Relaxed structures: Fm-3m TaC(100) on R3m GeTe(11-20)

8 cells of TaC(100) on 3 of GeTe(11-20), with [001] along [1-10-1]; the film is strained by +2.1% and −4.1% in the plane and +0.4% along its normal. The learned potential PET-MAD placed the film on the substrate, for up to three pairs of terminations. DFT then relaxed up to 6 Å on each side of the interface, with the rest of the substrate held and the rest of the film rigid, and the same atoms of each slab alone.

The interface (48 C, 33 Ge, 48 Ta and 33 Te atoms), relaxed in r2SCAN+rVV10:
162
Lattice="4.3195 0 0 0.843 18.0058 0 0 0 50.4" pbc="T T F"
Te 4.105 2.761 7.687
Te 4.386 8.762 7.687
Te 4.667 14.764 7.687
Ge 4.02 0.068 7.956
Ge 4.301 6.07 7.956
Ge 4.582 12.072 7.956
Ge 2.08 2.937 9.567
Ge 2.361 8.939 9.567
Ge 2.642 14.941 9.567
Te 2.084 5.783 9.76
Te 2.365 11.785 9.76
Te 2.646 17.787 9.76
Ge 4.233 0.078 12.032
Te 4.142 2.795 11.953
Ge 4.514 6.08 12.032
Te 4.423 8.796 11.953
Ge 4.795 12.082 12.032
Te 4.704 14.798 11.953
Ge 2.281 2.988 14.017
Te 2.133 5.795 14.017
Ge 2.562 8.99 14.017
Te 2.414 11.797 14.017
Ge 2.843 14.992 14.017
Te 2.695 17.799 14.017
Te 4.152 2.794 16.105
Ge 4.582 5.989 16.105
Te 4.433 8.796 16.105
Ge 4.863 11.991 16.105
Te 4.714 14.798 16.105
Ge 5.144 17.993 16.105
Ge 2.281 2.988 18.194
Te 2.133 5.795 18.194
Ge 2.562 8.99 18.194
Te 2.414 11.797 18.194
Ge 2.843 14.992 18.194
Te 2.695 17.799 18.194
Te 4.152 2.794 20.282
Ge 4.582 5.989 20.282
Te 4.433 8.796 20.282
Ge 4.863 11.991 20.282
Te 4.714 14.798 20.282
Ge 5.144 17.993 20.282
Ge 2.281 2.988 22.37
Te 2.133 5.795 22.37
Ge 2.562 8.99 22.37
Te 2.414 11.797 22.37
Ge 2.843 14.992 22.37
Te 2.695 17.799 22.37
Te 4.17 2.785 24.431
Ge 4.506 5.972 24.366
Ge 4.821 12.067 24.418
Te 4.736 14.798 24.443
Te 4.368 8.767 24.553
Ge 5.06 17.974 24.562
Te 2.178 5.73 26.309
Ge 2.233 2.899 26.46
Te 2.672 17.902 26.536
Ge 2.716 15.171 26.558
Ge 2.436 8.657 26.697
Te 2.286 11.782 27.086
Te 4.718 15.169 28.521
Te 4.094 3.31 28.554
Te 4.367 8.038 28.669
Ge 1.241 5.636 28.825
Ge 4.503 12.495 28.764
Ge 4.065 0.566 29.44
C 3.806 0.777 31.448
C 1.753 3.03 31.446
C 2.161 12.006 31.448
Ta 1.663 0.75 31.536
C 4.008 5.302 31.463
C 1.953 7.558 31.489
C 4.214 9.793 31.507
C 4.416 14.231 31.528
C 2.371 16.491 31.45
Ta 3.914 3.113 31.551
Ta 1.852 5.322 31.581
Ta 4.106 7.56 31.582
Ta 2.053 9.786 31.647
Ta 4.319 12.016 31.587
Ta 2.264 14.243 31.646
Ta 4.513 16.383 31.581
C 1.645 0.781 33.686
Ta 3.81 0.779 33.667
Ta 1.75 3.026 33.722
C 3.912 3.034 33.708
C 1.852 5.277 33.723
Ta 4.013 5.296 33.743
C 4.113 7.538 33.737
C 2.055 9.771 33.731
C 4.319 12.021 33.745
C 2.266 14.274 33.732
C 4.532 16.52 33.711
Ta 2.374 16.55 33.74
Ta 1.953 7.517 33.759
Ta 4.215 9.788 33.772
Ta 2.16 12.018 33.773
Ta 4.424 14.249 33.774
Ta 1.639 0.777 35.938
Ta 3.906 3.029 35.915
Ta 1.85 5.279 35.932
Ta 4.114 7.528 35.939
Ta 2.058 9.779 35.945
Ta 2.268 14.284 35.939
Ta 4.535 16.535 35.922
C 3.8 0.778 35.966
C 1.746 3.027 35.987
C 4.009 5.277 35.997
C 1.954 7.528 36.004
C 4.218 9.777 36.006
C 2.163 12.032 36.008
Ta 4.323 12.028 35.95
C 4.428 14.282 36.007
C 2.375 16.533 35.991
C 1.639 0.777 38.216
Ta 3.799 0.777 38.216
Ta 1.744 3.027 38.216
C 3.904 3.027 38.216
C 1.85 5.278 38.216
Ta 4.009 5.278 38.216
Ta 1.955 7.529 38.216
C 4.115 7.529 38.216
C 2.06 9.78 38.216
Ta 4.22 9.78 38.216
Ta 2.166 12.03 38.216
C 4.325 12.03 38.216
C 2.271 14.281 38.216
Ta 4.431 14.281 38.216
Ta 2.377 16.532 38.216
C 4.536 16.532 38.216
Ta 1.638 0.778 40.392
Ta 3.903 3.029 40.392
Ta 1.848 5.28 40.392
Ta 4.114 7.53 40.392
Ta 2.059 9.781 40.392
Ta 4.324 12.032 40.392
Ta 2.27 14.283 40.392
Ta 4.535 16.533 40.392
C 3.796 0.778 40.47
C 1.742 3.029 40.47
C 4.007 5.279 40.47
C 1.952 7.53 40.47
C 4.217 9.781 40.47
C 2.163 12.032 40.47
C 4.428 14.282 40.47
C 2.374 16.533 40.47
Ta 3.8 0.781 42.534
Ta 1.745 3.032 42.534
Ta 4.01 5.283 42.534
Ta 1.956 7.534 42.534
Ta 4.221 9.784 42.534
Ta 2.167 12.035 42.534
Ta 4.432 14.286 42.534
Ta 2.377 16.536 42.534
C 1.64 0.78 42.766
C 3.905 3.031 42.766
C 1.851 5.282 42.766
C 4.116 7.532 42.766
C 2.061 9.783 42.766
C 4.326 12.034 42.766
C 2.272 14.284 42.766
C 4.537 16.535 42.766

The strained slab of Fm-3m TaC(100) alone (48 C and 48 Ta atoms), relaxed in r2SCAN+rVV10:
96
Lattice="4.3195 0 0 0.843 18.0058 0 0 0 25.6" pbc="T T F"
C 3.827 0.791 7.127
C 1.772 3.042 7.127
C 4.037 5.293 7.127
C 1.983 7.544 7.127
C 4.248 9.794 7.127
C 2.194 12.045 7.127
C 4.459 14.296 7.127
C 2.404 16.547 7.127
Ta 1.667 0.791 7.335
Ta 3.932 3.042 7.335
Ta 1.878 5.293 7.335
Ta 4.143 7.544 7.335
Ta 2.088 9.794 7.335
Ta 4.354 12.045 7.335
Ta 2.299 14.296 7.335
Ta 4.564 16.547 7.335
C 1.667 0.791 9.419
C 3.932 3.042 9.419
C 1.877 5.293 9.419
C 4.143 7.543 9.419
C 2.088 9.794 9.419
C 4.353 12.045 9.419
C 2.299 14.296 9.419
C 4.564 16.546 9.419
Ta 3.827 0.791 9.466
Ta 1.772 3.042 9.466
Ta 4.037 5.293 9.466
Ta 1.983 7.544 9.466
Ta 4.248 9.794 9.466
Ta 2.194 12.045 9.466
Ta 4.459 14.296 9.466
Ta 2.404 16.547 9.466
Ta 1.668 0.794 11.636
Ta 3.933 3.045 11.636
Ta 1.879 5.296 11.636
Ta 4.144 7.547 11.636
Ta 2.09 9.797 11.636
Ta 4.354 12.048 11.636
Ta 2.3 14.299 11.636
Ta 4.565 16.549 11.636
C 3.828 0.794 11.695
C 1.773 3.045 11.695
C 4.038 5.296 11.695
C 1.984 7.547 11.695
C 4.249 9.797 11.695
C 2.195 12.048 11.695
C 4.46 14.299 11.695
C 2.406 16.549 11.695
C 1.667 0.792 13.914
Ta 3.827 0.792 13.914
Ta 1.772 3.042 13.914
C 3.932 3.042 13.914
C 1.878 5.293 13.914
Ta 4.037 5.293 13.914
Ta 1.983 7.544 13.914
C 4.143 7.544 13.914
C 2.088 9.794 13.914
Ta 4.248 9.794 13.914
Ta 2.194 12.045 13.914
C 4.354 12.045 13.914
C 2.299 14.296 13.914
Ta 4.459 14.296 13.914
Ta 2.405 16.547 13.914
C 4.564 16.547 13.914
Ta 1.666 0.793 16.09
Ta 3.931 3.044 16.09
Ta 1.877 5.295 16.09
Ta 4.142 7.545 16.09
Ta 2.087 9.796 16.09
Ta 4.352 12.047 16.09
Ta 2.298 14.298 16.09
Ta 4.563 16.548 16.09
C 3.824 0.793 16.168
C 1.77 3.044 16.168
C 4.035 5.294 16.168
C 1.98 7.545 16.168
C 4.245 9.796 16.168
C 2.191 12.047 16.168
C 4.456 14.297 16.168
C 2.402 16.548 16.168
Ta 3.828 0.796 18.232
Ta 1.773 3.047 18.232
Ta 4.038 5.298 18.232
Ta 1.984 7.548 18.232
Ta 4.249 9.799 18.232
Ta 2.195 12.05 18.232
Ta 4.46 14.301 18.232
Ta 2.406 16.551 18.232
C 1.668 0.795 18.464
C 3.933 3.046 18.464
C 1.879 5.297 18.464
C 4.144 7.547 18.464
C 2.089 9.798 18.464
C 4.354 12.049 18.464
C 2.3 14.299 18.464
C 4.565 16.55 18.464
